Relaxed crystal structures

NaLaAlSbO6 (R3), relaxed in r2SCAN:
{"group": "R3", "cell": {"a": 5.442, "c": 13.262}, "sites": [["Sb", "3a", 0, 0, 0], ["Al", "3a", 0, 0, 0.4991], ["La", "3a", 0, 0, 0.2501], ["Na", "3a", 0, 0, 0.7493], ["O", "9b", 0.5493, 0.9949, 0.2481], ["O", "9b", 0.4486, 0.0055, 0.7507]]}

LaNiSbO6 (P312), relaxed in r2SCAN:
{"group": "P312", "cell": {"a": 5.064, "c": 5.25}, "sites": [["La", "1a", 0, 0, 0], ["Ni", "1d", "1/3", "2/3", 0.5], ["Sb", "1f", "2/3", "1/3", 0.5], ["O", "6l", 0.016, 0.3812, 0.2944]]}

LaBeSbO5 (C2/c), relaxed in r2SCAN:
{"group": "C2/c", "cell": {"a": 6.575, "b": 8.936, "c": 7.144, "beta": 112.13}, "sites": [["La", "4e", 0, 0.1528, 0.25], ["Sb", "4b", 0, 0.5, 0], ["Be", "4e", 0, 0.8083, 0.25], ["O", "4e", 0, 0.4201, 0.25], ["O", "8f", 0.1863, 0.0688, 0.9137], ["O", "8f", 0.4009, 0.204, 0.3879]]}

LiLaAlSbO6 (P312), relaxed in r2SCAN:
{"group": "P312", "cell": {"a": 5.175, "c": 5.065}, "sites": [["La", "1a", 0, 0, 0], ["Li", "1c", "1/3", "2/3", 0], ["Al", "1d", "1/3", "2/3", 0.5], ["Sb", "1f", "2/3", "1/3", 0.5], ["O", "6l", 0.0136, 0.3894, 0.2814]]}
